Relaxed point defects in CsScMgTe3 (Cmcm)

Each is one defect in a periodic cell, named by the atoms that it adds and removes. Nearby atoms may have rearranged, and its site needn't be the most stable one. Unless it was free, the lattice is the bulk crystal's, which may come from another functional.

Te in place of one Mg atom (Cs8Mg7Sc8Te25, charge +2), relaxed in r2SCAN+rVV10:
48
Lattice="6.5514 8.3929 0 4.3676 0 11.4388 10.9191 -8.3929 0" pbc="T T T"
Sc 4.35 -0.01 0.011
Te 8.742 -6.363 0.439
Te 6.558 1.979 0.441
Te 10.884 1.998 0.43
Te 2.198 1.968 0.478
Cs 10.96 -4.104 2.846
Te 8.499 -1.083 2.844
Mg 15.425 0.804 2.842
Te 13.366 -1.054 2.865
Te 4.399 -1.03 2.853
Te 17.448 -1.043 2.856
Te 10.921 0.528 2.857
Mg 2.182 0.606 2.855
Mg 6.454 0.785 2.87
Cs 4.388 4.18 2.861
Cs 13.073 4.187 2.859
Cs 8.713 4.305 2.874
Te 13.1 -6.42 5.232
Te 6.568 2.008 5.278
Te 10.933 1.989 5.294
Te 15.309 1.995 5.269
Sc 4.338 0.021 5.73
Sc 17.507 -0.011 5.699
Sc 8.602 -0.05 5.81
Sc 13.248 -0.063 5.785
Te 10.928 -1.937 6.113
Te 6.497 -2.001 6.204
Te 15.326 -2.012 6.222
Te 8.738 6.409 6.198
Cs 8.737 -4.205 8.45
Cs 13.121 -4.244 8.547
Mg 10.906 -0.673 8.535
Mg 15.314 -0.667 8.606
Mg 6.535 -0.647 8.594
Mg 19.668 -0.64 8.564
Te 4.371 1.038 8.576
Te 8.74 1.028 8.556
Te 13.105 1.023 8.576
Te 17.47 1.045 8.595
Cs 6.56 4.143 8.617
Cs 10.915 4.182 8.677
Te 10.884 -2.034 10.913
Te 19.678 -1.987 10.955
Te 15.297 -1.94 11.018
Te 13.124 6.413 10.968
Sc 17.601 -0.029 11.343
Sc 12.97 -0.083 11.363
Sc 4.393 0.022 11.424

Te in place of one Mg atom (Cs8Mg7Sc8Te25, charge +1, atomic moments summing to 0.6 μB), relaxed in r2SCAN+rVV10:
48
Lattice="6.5514 8.3929 0 4.3676 0 11.4388 10.9191 -8.3929 0" pbc="T T T"
Sc 4.351 -0.01 0.014
Te 10.813 2.032 0.165
Te 8.674 -6.432 0.472
Te 6.547 1.941 0.479
Te 2.163 1.968 0.481
Te 17.45 -1.055 2.842
Mg 15.28 0.631 2.841
Te 11.401 1.171 2.849
Cs 10.896 -4.198 2.854
Cs 6.696 -3.978 2.88
Te 13.158 -1.146 2.859
Te 4.377 -1.037 2.861
Te 8.893 -0.889 2.87
Mg 2.171 0.612 2.852
Mg 6.573 0.629 2.871
Cs 4.39 4.158 2.861
Cs 8.716 4.244 2.859
Te 13.078 -6.43 5.23
Te 15.25 1.941 5.222
Te 6.552 1.959 5.254
Te 10.856 2.024 5.548
Sc 4.34 0.002 5.714
Sc 17.474 -0.032 5.685
Sc 13.147 -0.063 5.797
Sc 8.681 -0.035 5.773
Te 6.512 -1.985 6.2
Te 10.918 -1.982 6.18
Te 15.279 -2.019 6.199
Te 8.72 6.388 6.182
Cs 8.72 -4.213 8.425
Te 17.463 1.016 8.545
Cs 13.097 -4.264 8.585
Mg 10.9 -0.669 8.575
Mg 15.288 -0.681 8.585
Mg 19.652 -0.663 8.551
Mg 6.534 -0.644 8.59
Te 4.351 1.021 8.578
Te 8.725 1.017 8.603
Te 13.097 1.003 8.574
Cs 6.546 4.122 8.567
Cs 10.914 4.175 8.715
Te 10.899 -2.014 10.955
Te 15.291 -1.996 10.972
Te 19.635 -1.987 10.953
Te 13.102 6.406 10.964
Sc 17.503 -0.037 11.324
Sc 13.05 -0.068 11.415
Sc 4.368 0.002 11.426

Te in place of one Sc atom (Cs8Mg8Sc7Te25, charge +1), relaxed in r2SCAN+rVV10:
48
Lattice="6.5514 8.3929 0 4.3676 0 11.4388 10.9191 -8.3929 0" pbc="T T T"
Sc 13.012 -0.014 0.019
Te 8.651 -6.415 0.488
Te 2.251 2.003 0.486
Te 6.558 2.009 0.493
Te 10.913 1.996 0.482
Te 4.391 -1.045 2.844
Te 8.742 -1.024 2.848
Cs 10.911 -4.157 2.886
Cs 6.553 -4.132 2.908
Cs 15.29 -4.143 2.939
Te 17.478 -1.054 2.863
Te 13.075 -1.045 2.861
Mg 2.216 0.634 2.888
Mg 6.565 0.649 2.866
Mg 15.254 0.618 2.89
Mg 10.915 0.655 2.867
Cs 8.749 4.225 2.884
Te 10.923 1.984 5.245
Te 15.275 2.002 5.235
Te 13.147 -6.421 5.268
Te 6.541 1.949 5.267
Sc 4.384 -0.075 5.654
Sc 8.754 -0.003 5.714
Sc 13.087 0.008 5.721
Sc 17.454 0.085 5.785
Te 6.566 -1.994 6.2
Te 10.918 -1.979 6.189
Te 15.3 -1.944 6.166
Te 8.687 6.429 6.161
Cs 13.095 -4.221 8.548
Mg 6.583 -0.611 8.546
Mg 19.621 -0.632 8.545
Cs 6.546 4.144 8.49
Cs 15.288 4.136 8.526
Cs 10.929 4.164 8.544
Mg 10.927 -0.652 8.568
Mg 15.276 -0.646 8.567
Te 8.766 1.046 8.572
Te 13.101 1.028 8.587
Te 4.357 1.058 8.562
Te 17.449 1.051 8.589
Te 15.284 -2.01 10.938
Te 19.583 -2.005 10.944
Te 13.188 6.42 10.947
Te 10.925 -1.989 10.955
Sc 8.826 0.019 11.417
Sc 13.106 0.001 11.437
Te 10.917 8.392 11.437

Te in place of one Sc atom (Cs8Mg8Sc7Te25, charge -1), relaxed in r2SCAN+rVV10:
48
Lattice="6.5514 8.3929 0 4.3676 0 11.4388 10.9191 -8.3929 0" pbc="T T T"
Sc 13.064 -0.037 0.04
Te 2.231 2.012 0.398
Te 6.568 2.008 0.45
Te 10.932 1.974 0.509
Te 8.666 -6.447 0.559
Mg 1.93 0.4 2.682
Cs 10.882 -4.173 2.838
Te 4.349 -1.01 2.776
Te 8.74 -1.042 2.832
Mg 6.561 0.624 2.803
Cs 8.851 4.215 2.85
Cs 15.192 -4.267 2.915
Te 13.094 -1.079 2.9
Mg 15.456 0.383 2.858
Mg 10.938 0.619 2.889
Cs 6.561 -4.14 2.975
Te 17.463 -1.439 3.359
Te 12.952 -6.478 5.011
Te 6.666 2.041 5.095
Te 15.306 1.886 5.201
Te 10.958 1.972 5.251
Sc 4.332 0.11 5.602
Sc 8.707 0.028 5.711
Sc 13.132 -0.022 5.724
Sc 17.507 -0.101 5.834
Te 10.882 -1.964 6.18
Te 6.53 -1.881 6.232
Te 15.173 -2.036 6.338
Te 8.89 6.486 6.422
Te 4.378 1.447 8.077
Mg 10.901 -0.614 8.545
Te 8.746 1.086 8.534
Cs 15.278 4.143 8.454
Cs 6.645 4.271 8.515
Cs 12.99 -4.212 8.582
Mg 15.278 -0.619 8.63
Mg 6.384 -0.379 8.578
Te 13.098 1.048 8.603
Cs 10.957 4.177 8.595
Te 17.491 1.014 8.66
Mg 19.912 -0.395 8.755
Te 10.906 -1.968 10.927
Te 13.179 6.443 10.871
Te 15.27 -2.006 10.979
Te 19.602 -2.015 11.034
Sc 8.773 0.039 11.394
Sc 13.104 0.002 11.436
Te 10.92 8.388 11.436

Te in place of one Sc atom (Cs8Mg8Sc7Te25, charge -3), relaxed in r2SCAN+rVV10:
48
Lattice="6.5514 8.3929 0 4.3676 0 11.4388 10.9191 -8.3929 0" pbc="T T T"
Sc 4.45 0.14 0.034
Sc 13.018 0.183 0.033
Te 2.322 1.982 0.397
Te 8.536 -6.318 0.511
Te 6.648 2.065 0.493
Te 10.81 2.067 0.536
Cs 10.925 -4.202 2.638
Mg 15.405 0.535 2.705
Mg 2.051 0.575 2.683
Cs 4.369 4.242 2.739
Mg 6.589 0.678 2.839
Cs 8.776 4.352 2.822
Cs 6.511 -4.121 2.891
Te 8.724 -1.043 2.898
Te 13.081 -1.005 2.923
Te 4.388 -0.927 2.915
Mg 10.892 0.631 2.862
Te 17.484 -1.149 3.213
Te 13.045 -6.339 5.063
Te 15.291 1.971 5.112
Te 6.628 2.107 5.14
Te 10.912 2.016 5.195
Sc 13.131 0.041 5.701
Sc 8.66 0.048 5.787
Sc 17.543 0.032 5.798
Sc 4.345 0.175 5.757
Te 10.895 -1.92 6.201
Te 15.228 -1.959 6.268
Te 6.497 -1.81 6.429
Te 8.834 6.567 6.455
Cs 8.842 -4.319 8.262
Te 4.344 1.36 8.335
Cs 6.551 4.177 8.325
Cs 10.921 4.014 8.353
Cs 13.032 -4.168 8.594
Mg 10.888 -0.584 8.583
Mg 15.318 -0.583 8.603
Te 8.666 1.029 8.562
Te 17.54 1.031 8.609
Te 13.112 1.071 8.561
Mg 19.98 -0.562 9.01
Mg 6.231 -0.515 9.031
Te 7.377 -2.268 10.885
Te 11.014 -1.969 10.928
Te 15.189 -1.957 10.945
Te 18.865 -2.205 10.959
Te 10.946 6.434 10.958
Sc 13.097 0.039 11.437

Te in place of one Sc atom (Cs8Mg8Sc7Te25, charge -2, atomic moments summing to 0.6 μB), relaxed in r2SCAN+rVV10:
48
Lattice="6.5514 8.3929 0 4.3676 0 11.4388 10.9191 -8.3929 0" pbc="T T T"
Sc 4.471 0.126 0.029
Sc 13.003 0.163 0.035
Te 2.301 1.916 0.356
Te 8.558 -6.378 0.45
Te 6.648 2.035 0.49
Te 10.825 2.04 0.518
Cs 10.927 -4.208 2.63
Mg 2.089 0.585 2.698
Mg 15.373 0.55 2.698
Cs 15.265 -4.167 2.784
Mg 6.594 0.659 2.848
Cs 6.526 -4.116 2.883
Te 8.736 -1.051 2.889
Te 4.394 -0.955 2.91
Te 13.071 -1.014 2.88
Mg 10.888 0.649 2.877
Cs 8.796 4.326 2.91
Te 17.48 -1.148 3.118
Te 13.037 -6.353 5.081
Te 15.305 1.964 5.096
Te 10.923 2.026 5.225
Te 6.617 2.079 5.151
Sc 13.127 0.049 5.679
Sc 8.681 0.044 5.778
Sc 17.525 0.041 5.792
Sc 4.346 0.156 5.767
Te 15.236 -1.95 6.222
Te 10.917 -1.923 6.164
Te 6.509 -1.799 6.416
Te 8.798 6.561 6.415
Cs 8.823 -4.287 8.249
Cs 6.504 4.154 8.349
Te 4.33 1.275 8.412
Cs 13.042 -4.192 8.545
Cs 10.922 4.123 8.505
Mg 10.915 -0.603 8.553
Mg 15.28 -0.592 8.569
Te 8.746 1.079 8.563
Te 13.102 1.082 8.552
Te 17.462 1.075 8.583
Mg 19.804 -0.484 8.938
Mg 6.376 -0.423 9.014
Te 7.309 -2.288 10.866
Te 18.956 -2.222 10.912
Te 11.003 -1.961 10.916
Te 15.21 -1.949 10.918
Te 10.964 6.525 11.311
Sc 13.106 0.027 11.432

Cs in place of one Te atom (Cs9Mg8Sc8Te23, charge +1), relaxed in r2SCAN+rVV10:
48
Lattice="6.5514 8.3929 0 4.3676 0 11.4388 10.9191 -8.3929 0" pbc="T T T"
Sc 13.055 -0.017 0.021
Sc 6.56 8.325 0.013
Te 2.229 1.912 0.445
Te 8.671 -6.51 0.505
Te 6.574 1.984 0.565
Te 10.921 1.979 0.554
Cs 10.918 -4.247 2.125
Cs 15.293 -4.151 2.833
Cs 6.521 -4.132 2.815
Mg 2.211 0.617 2.845
Te 4.397 -1.054 2.893
Te 17.475 -1.041 2.898
Mg 6.584 0.599 2.917
Mg 15.255 0.565 2.897
Mg 10.9 0.654 2.924
Cs 8.739 4.246 2.908
Te 8.785 -1.075 3.01
Te 13.031 -1.069 3.009
Te 13.131 -6.427 5.231
Te 15.354 2.07 5.199
Te 6.476 2.041 5.256
Te 10.912 2.032 5.285
Cs 10.983 -3.374 5.565
Sc 4.389 -0.04 5.745
Sc 17.483 -0.006 5.731
Sc 8.636 0.228 5.834
Sc 13.171 0.256 5.829
Te 15.15 -1.934 6.239
Te 8.717 6.411 6.235
Te 6.686 -1.976 6.274
Mg 10.929 -0.619 8.197
Mg 19.63 -0.641 8.618
Mg 15.253 -0.512 8.553
Te 4.379 0.979 8.603
Te 17.48 1.085 8.579
Cs 6.532 4.173 8.553
Cs 10.904 4.21 8.616
Mg 6.605 -0.634 8.653
Te 8.743 1.103 8.654
Te 13.075 1.148 8.656
Cs 13.244 -4.292 8.807
Cs 15.216 4.14 8.855
Te 10.972 -1.921 10.775
Te 15.273 -1.908 10.876
Te 19.611 -2.006 10.985
Te 13.119 6.39 11.016
Sc 8.82 -0.019 11.422
Sc 13.067 0.042 11.424

Cs in place of one Te atom (Cs9Mg8Sc8Te23, charge +3), relaxed in r2SCAN+rVV10:
48
Lattice="6.5514 8.3929 0 4.3676 0 11.4388 10.9191 -8.3929 0" pbc="T T T"
Sc 13.141 -0.003 0.007
Sc 6.522 8.312 0.003
Sc 4.215 -0.204 0.108
Sc 8.876 -0.105 0.124
Te 6.542 1.826 0.351
Te 2.209 1.878 0.4
Te 8.726 -6.451 0.471
Te 10.91 1.939 0.55
Cs 11.001 -4.248 2.32
Cs 4.364 4.261 2.661
Mg 6.487 0.54 2.769
Mg 15.365 0.654 2.849
Cs 13.042 4.216 2.82
Te 4.302 -1.1 2.896
Te 17.494 -1.041 2.89
Mg 10.939 0.592 2.905
Mg 2.171 0.671 2.851
Cs 8.712 4.177 2.864
Te 8.747 -1.097 2.977
Te 13.15 -1.005 3.007
Te 6.331 2.102 5.067
Te 15.526 2.245 5.136
Te 13.111 -6.337 5.217
Te 10.896 1.69 5.389
Sc 4.286 -0.01 5.747
Sc 17.553 0.029 5.719
Sc 8.326 0.29 5.669
Sc 13.508 0.413 5.686
Cs 11.046 -2.827 5.888
Te 6.612 -1.995 6.165
Te 15.193 -1.895 6.175
Te 8.702 6.419 6.187
Te 8.551 0.985 8.484
Te 13.25 1.095 8.518
Cs 10.844 4.146 8.501
Cs 6.531 4.156 8.508
Mg 6.479 -0.803 8.62
Mg 15.362 -0.639 8.583
Mg 19.63 -0.646 8.588
Te 4.38 0.962 8.562
Te 17.492 1.081 8.578
Cs 13.311 -4.346 8.826
Cs 15.234 4.123 8.878
Mg 10.915 0.122 9.309
Te 10.974 -2.056 10.87
Te 15.365 -1.99 10.934
Te 19.619 -2.016 10.941
Te 13.014 6.261 10.991

Cs in place of one Te atom (Cs9Mg8Sc8Te23, charge +2, atomic moments summing to 0.3 μB), loosely relaxed in r2SCAN+rVV10:
48
Lattice="6.5514 8.3929 0 4.3676 0 11.4388 10.9191 -8.3929 0" pbc="T T T"
Sc 4.403 -0.047 0.014
Sc 8.722 0.035 0.012
Sc 13.08 -0.004 0.007
Sc 6.552 8.318 0.007
Te 2.223 1.901 0.414
Te 8.682 -6.504 0.493
Te 6.557 1.951 0.511
Te 10.912 1.956 0.568
Cs 10.938 -4.24 2.189
Cs 6.504 -4.146 2.818
Cs 15.275 -4.131 2.766
Mg 2.203 0.636 2.831
Te 4.372 -1.059 2.883
Te 17.493 -1.047 2.895
Mg 6.539 0.614 2.883
Mg 10.899 0.617 2.923
Mg 15.304 0.581 2.867
Cs 8.741 4.223 2.913
Te 8.742 -1.07 3
Te 13.077 -1.042 3.013
Te 13.135 -6.415 5.222
Te 6.412 2.075 5.225
Te 15.417 2.119 5.162
Te 10.9 1.881 5.35
Cs 11.052 -3.202 5.648
Sc 4.347 -0.045 5.745
Sc 17.524 -0.002 5.72
Sc 8.477 0.253 5.774
Sc 13.329 0.314 5.762
Te 6.653 -1.983 6.249
Te 15.165 -1.917 6.217
Te 8.715 6.41 6.223
Mg 10.93 -0.506 8.415
Mg 15.292 -0.554 8.567
Mg 19.629 -0.643 8.616
Te 4.385 0.962 8.588
Te 8.69 1.061 8.606
Te 13.12 1.13 8.609
Te 17.485 1.085 8.575
Cs 6.528 4.168 8.556
Cs 10.887 4.173 8.623
Mg 6.568 -0.697 8.661
Cs 13.269 -4.313 8.82
Cs 15.224 4.14 8.872
Te 10.977 -1.937 10.805
Te 15.287 -1.894 10.918
Te 19.606 -1.995 10.986
Te 13.102 6.373 11.038

Mg in place of one Te atom (Cs8Mg9Sc8Te23, charge +2), loosely relaxed in r2SCAN+rVV10:
48
Lattice="6.5514 8.3929 0 4.3676 0 11.4388 10.9191 -8.3929 0" pbc="T T T"
Sc 4.412 -0.109 0.041
Sc 6.555 8.313 0.033
Te 2.23 1.864 0.445
Te 10.889 1.991 0.438
Te 8.688 -6.504 0.515
Te 6.58 1.879 0.563
Cs 10.981 -4.3 2.51
Cs 15.246 -4.155 2.784
Cs 6.544 -4.149 2.782
Mg 10.915 0.709 2.788
Te 4.391 -1.108 2.899
Te 17.472 -1.074 2.902
Mg 2.214 0.583 2.855
Mg 6.554 0.568 2.949
Mg 15.288 0.578 2.901
Cs 8.727 4.219 2.898
Te 8.822 -1.099 3.13
Te 13.023 -1.075 3.142
Te 13.112 -6.422 5.225
Mg 10.929 -1.481 5.24
Te 6.38 2.103 5.24
Te 15.484 2.15 5.185
Te 10.921 1.845 5.305
Sc 17.547 -0.018 5.724
Sc 4.303 -0.028 5.774
Sc 13.449 0.332 5.817
Sc 8.401 0.29 5.864
Te 15.255 -1.908 6.242
Te 8.721 6.376 6.238
Te 6.569 -1.94 6.256
Mg 10.932 -0.742 8.23
Cs 13.179 -4.289 8.622
Mg 19.637 -0.679 8.625
Mg 15.301 -0.611 8.632
Te 4.349 0.984 8.623
Te 8.769 0.997 8.634
Te 13.073 1.048 8.6
Te 17.487 1.056 8.584
Cs 6.537 4.12 8.626
Cs 15.269 4.153 8.588
Mg 6.543 -0.662 8.682
Cs 10.894 4.143 8.656
Te 10.975 -1.984 10.768
Te 19.586 -1.991 11.02
Te 15.285 -1.945 11.008
Te 13.112 6.34 11.017
Sc 17.447 0.033 11.343
Sc 13.081 -0.01 11.369

Mg in place of one Te atom (Cs8Mg9Sc8Te23, charge +4), loosely relaxed in r2SCAN+rVV10:
48
Lattice="6.5514 8.3929 0 4.3676 0 11.4388 10.9191 -8.3929 0" pbc="T T T"
Sc 13.191 -0.003 0.035
Sc 17.35 0.058 0.173
Te 6.494 2.009 0.53
Te 10.939 2.137 0.535
Te 8.739 -6.367 0.567
Te 2.235 1.948 0.576
Te 8.732 -0.959 2.827
Cs 10.93 -4.089 2.876
Cs 15.225 -4.08 2.941
Te 17.532 -1.08 2.922
Te 13.058 -0.983 2.873
Mg 15.306 0.565 2.89
Mg 10.935 0.739 2.944
Mg 6.678 0.789 2.911
Mg 1.99 0.8 2.989
Cs 6.701 -4.173 3.149
Cs 8.681 4.262 3.234
Te 15.353 1.901 5.228
Te 13.142 -6.377 5.343
Te 6.451 1.974 5.291
Te 10.929 2 5.336
Sc 8.752 0.008 5.664
Sc 13.133 -0.014 5.731
Sc 17.473 -0.012 5.846
Te 6.434 -1.865 6.135
Sc 4.321 0.175 6.129
Te 10.909 -1.958 6.164
Te 15.288 -1.964 6.254
Te 8.822 6.507 6.259
Cs 15.225 4.074 8.02
Mg 10.882 -0.643 8.521
Te 8.708 1.096 8.5
Cs 13.138 -4.199 8.645
Cs 17.453 -4.147 8.633
Mg 6.584 -0.679 8.583
Mg 15.287 -0.595 8.611
Te 13.052 1.035 8.64
Cs 10.918 4.183 8.634
Mg 19.651 -0.602 8.682
Te 17.481 1.08 8.659
Te 4.423 1.061 8.812
Te 19.684 -1.968 11.045
Te 10.848 -1.926 11.036
Te 15.264 -1.846 11.038
Te 13.191 6.422 11.068
Sc 8.732 0.236 11.163
Sc 13.159 0.128 11.429
Mg 15.306 4.8 11.43

Mg in place of one Te atom (Cs8Mg9Sc8Te23, charge -2), loosely relaxed in r2SCAN+rVV10:
48
Lattice="6.5514 8.3929 0 4.3676 0 11.4388 10.9191 -8.3929 0" pbc="T T T"
Sc 8.716 0.015 0.063
Sc 4.311 0.052 0.242
Te 8.726 -6.432 0.482
Te 6.575 1.995 0.475
Te 10.942 1.969 0.495
Te 2.09 2.085 0.473
Mg 4.335 -1.583 2.836
Te 17.541 -1.023 2.815
Mg 2.393 0.618 2.815
Mg 15.325 0.578 2.847
Cs 8.604 4.088 2.824
Cs 4.391 4.235 2.83
Cs 6.709 -4.27 2.89
Cs 10.89 -4.13 2.887
Te 13.116 -1.066 2.851
Te 8.687 -0.995 2.881
Mg 6.315 0.572 2.873
Mg 10.919 0.59 2.857
Te 13.056 -6.365 5.205
Te 15.301 1.935 5.235
Te 6.604 2.032 5.237
Te 10.956 1.974 5.215
Sc 4.393 0.041 5.437
Sc 17.515 -0.005 5.633
Sc 13.093 -0.016 5.74
Sc 8.709 0.059 5.76
Te 8.759 6.414 6.071
Te 6.57 -1.964 6.159
Te 15.291 -1.988 6.197
Te 10.908 -1.955 6.267
Mg 19.694 -0.638 8.464
Te 4.373 1.036 8.515
Cs 6.565 4.146 8.538
Cs 10.931 4.164 8.53
Cs 13.104 -4.247 8.606
Mg 6.551 -0.63 8.558
Mg 15.289 -0.634 8.567
Te 13.092 1.016 8.582
Te 17.482 1.024 8.561
Te 8.724 1.054 8.618
Cs 15.268 4.161 8.606
Mg 10.872 -0.629 8.686
Te 15.283 -1.978 10.945
Te 19.66 -1.961 10.88
Te 13.082 6.434 10.967
Te 10.883 -1.97 11.076
Sc 17.484 -0.012 11.395
Sc 4.402 0.057 11.379

Mg in place of one Te atom (Cs8Mg9Sc8Te23, charge +3, atomic moments summing to 0.3 μB), relaxed in r2SCAN+rVV10:
48
Lattice="6.5514 8.3929 0 4.3676 0 11.4388 10.9191 -8.3929 0" pbc="T T T"
Sc 6.549 8.301 0.03
Sc 4.372 -0.124 0.076
Te 2.223 1.856 0.435
Te 10.894 2.02 0.432
Te 8.696 -6.492 0.511
Te 6.578 1.867 0.547
Cs 11.008 -4.307 2.493
Cs 15.241 -4.167 2.742
Mg 10.919 0.693 2.731
Cs 6.549 -4.164 2.77
Mg 2.209 0.578 2.849
Te 4.384 -1.122 2.903
Te 17.473 -1.085 2.902
Mg 6.516 0.587 2.94
Mg 15.326 0.599 2.887
Cs 8.715 4.209 2.892
Te 8.797 -1.106 3.147
Te 13.053 -1.077 3.16
Mg 10.929 -1.298 5.058
Te 13.112 -6.422 5.219
Te 6.328 2.136 5.224
Te 15.539 2.187 5.162
Te 10.916 1.668 5.366
Sc 17.578 -0.03 5.709
Sc 4.272 -0.037 5.78
Sc 13.584 0.352 5.805
Sc 8.26 0.294 5.859
Te 15.261 -1.924 6.241
Te 8.719 6.357 6.239
Te 6.545 -1.973 6.252
Mg 10.934 -0.594 8.438
Mg 19.64 -0.691 8.623
Mg 15.339 -0.645 8.638
Te 4.349 0.97 8.619
Te 8.705 0.972 8.622
Te 13.131 1.056 8.583
Te 17.495 1.058 8.562
Cs 6.524 4.123 8.645
Cs 15.28 4.173 8.613
Cs 13.214 -4.309 8.664
Mg 6.501 -0.72 8.692
Cs 10.868 4.131 8.701
Te 10.99 -1.988 10.806
Te 19.569 -1.985 11.026
Te 15.294 -1.925 11.034
Te 13.102 6.312 11.03
Sc 17.467 0.061 11.299
Sc 13.108 0.017 11.358

Mg in place of one Te atom (Cs8Mg9Sc8Te23, charge -1, atomic moments summing to 0.6 μB), loosely relaxed in r2SCAN+rVV10:
48
Lattice="6.5514 8.3929 0 4.3676 0 11.4388 10.9191 -8.3929 0" pbc="T T T"
Sc 8.649 -0.003 0.02
Te 2.128 2.121 0.446
Te 8.75 -6.485 0.503
Te 10.906 1.912 0.496
Te 6.509 1.991 0.47
Cs 15.363 -4.047 2.847
Mg 4.305 -1.652 2.818
Te 13.12 -1.077 2.85
Te 17.786 -0.974 2.838
Mg 10.829 0.487 2.844
Mg 2.633 0.787 2.804
Cs 8.631 3.981 2.827
Cs 10.853 -4.118 2.864
Te 8.461 -0.986 2.861
Mg 15.417 0.497 2.857
Mg 6.068 0.687 2.912
Cs 13.228 3.994 2.872
Te 13.099 -6.303 5.223
Te 10.941 1.91 5.19
Te 15.332 1.899 5.223
Te 6.577 2.062 5.268
Sc 8.678 0.016 5.717
Sc 13.106 -0.037 5.713
Sc 17.582 0.024 5.68
Sc 4.39 0.153 5.732
Te 8.823 6.453 6.114
Te 10.888 -1.988 6.21
Te 15.338 -1.974 6.19
Te 6.524 -1.949 6.174
Mg 19.696 -0.642 8.542
Te 8.724 1.065 8.528
Cs 10.936 4.149 8.544
Cs 6.574 4.189 8.544
Cs 13.098 -4.225 8.613
Mg 10.872 -0.657 8.6
Mg 6.544 -0.631 8.562
Mg 15.295 -0.636 8.575
Te 13.079 0.998 8.565
Te 17.495 1.023 8.582
Te 4.373 1.073 8.604
Cs 15.259 4.125 8.578
Te 19.69 -1.974 10.928
Te 13.113 6.426 10.949
Te 10.827 -1.958 11.015
Te 15.251 -1.98 10.961
Sc 4.444 0.036 11.426
Sc 17.478 -0.024 11.423
Sc 8.657 0.115 11.402

Mg in place of one Cs atom (Cs7Mg9Sc8Te24, charge +1), relaxed in r2SCAN+rVV10:
48
Lattice="6.5514 8.3929 0 4.3676 0 11.4388 10.9191 -8.3929 0" pbc="T T T"
Sc 13.015 -0.018 0.006
Sc 8.766 0.115 0.007
Te 10.97 2.078 0.441
Te 6.529 2.078 0.477
Te 8.828 -6.429 0.643
Te 1.965 2.065 0.676
Mg 10.891 -6.199 2.843
Mg 2.355 0.367 2.813
Mg 10.924 0.797 2.845
Cs 6.789 -4.086 2.851
Cs 15.155 -4.116 2.868
Te 12.85 -1.158 2.853
Te 4.564 -1.096 2.854
Te 17.458 -1.059 2.853
Te 8.781 -0.905 2.855
Mg 15.061 0.328 2.872
Mg 6.603 0.761 2.866
Cs 8.771 4.287 2.854
Te 15.488 2.038 5.021
Te 12.997 -6.415 5.06
Te 10.968 2.092 5.24
Te 6.52 2.071 5.258
Sc 4.428 0.019 5.713
Sc 12.995 0.013 5.708
Sc 8.735 0.115 5.694
Sc 17.49 -0.05 5.751
Te 6.585 -1.902 6.214
Te 10.871 -1.88 6.206
Te 15.238 -1.903 6.174
Te 8.77 6.438 6.186
Cs 8.774 -4.174 8.536
Cs 13.087 -4.203 8.53
Te 13.128 1.154 8.511
Cs 17.414 -4.181 8.604
Mg 15.256 -0.572 8.569
Mg 19.643 -0.633 8.579
Mg 6.581 -0.55 8.584
Mg 10.927 -0.498 8.564
Te 4.339 1.063 8.57
Te 17.482 1.061 8.579
Te 8.725 1.161 8.639
Cs 10.951 4.238 8.595
Te 10.968 -1.886 10.926
Te 15.228 -1.92 10.941
Te 19.619 -1.956 10.971
Te 13.159 6.506 10.972
Sc 8.856 0.025 11.423
Sc 10.897 8.348 11.403

Mg in place of one Sc atom (Cs8Mg9Sc7Te24, charge -1), relaxed in r2SCAN+rVV10:
48
Lattice="6.5514 8.3929 0 4.3676 0 11.4388 10.9191 -8.3929 0" pbc="T T T"
Sc 4.345 -0.004 0.001
Mg 6.547 8.387 0.001
Te 8.689 -6.393 0.486
Te 2.209 1.979 0.463
Te 6.562 1.97 0.476
Te 10.905 1.979 0.484
Cs 10.921 -4.172 2.821
Cs 15.282 -4.154 2.84
Mg 2.155 0.623 2.815
Mg 15.308 0.625 2.826
Cs 8.742 4.257 2.843
Cs 6.545 -4.149 2.864
Te 17.466 -1.063 2.925
Te 4.369 -1.03 2.862
Te 8.742 -1.044 2.86
Te 13.102 -1.043 2.872
Mg 6.556 0.628 2.85
Mg 10.924 0.632 2.855
Te 13.093 -6.412 5.202
Te 6.576 1.997 5.207
Te 10.928 1.978 5.232
Te 15.292 1.966 5.226
Sc 4.358 0.033 5.734
Sc 8.724 0.007 5.726
Sc 13.116 -0.002 5.709
Sc 17.482 -0.027 5.699
Te 6.548 -1.959 6.207
Te 10.912 -1.97 6.203
Te 15.265 -1.993 6.226
Te 8.746 6.415 6.229
Te 4.369 1.068 8.507
Cs 13.099 -4.251 8.589
Mg 6.526 -0.618 8.609
Mg 10.918 -0.627 8.58
Mg 15.285 -0.625 8.583
Mg 19.682 -0.621 8.615
Te 8.737 1.044 8.563
Te 13.099 1.048 8.575
Te 17.47 1.035 8.572
Cs 6.556 4.157 8.591
Cs 10.921 4.177 8.609
Cs 15.296 4.153 8.571
Te 13.148 6.396 10.946
Te 10.935 -1.973 10.952
Te 15.281 -1.967 10.957
Te 19.628 -1.981 10.965
Sc 13.105 0.001 11.436
Sc 17.492 0.009 11.434
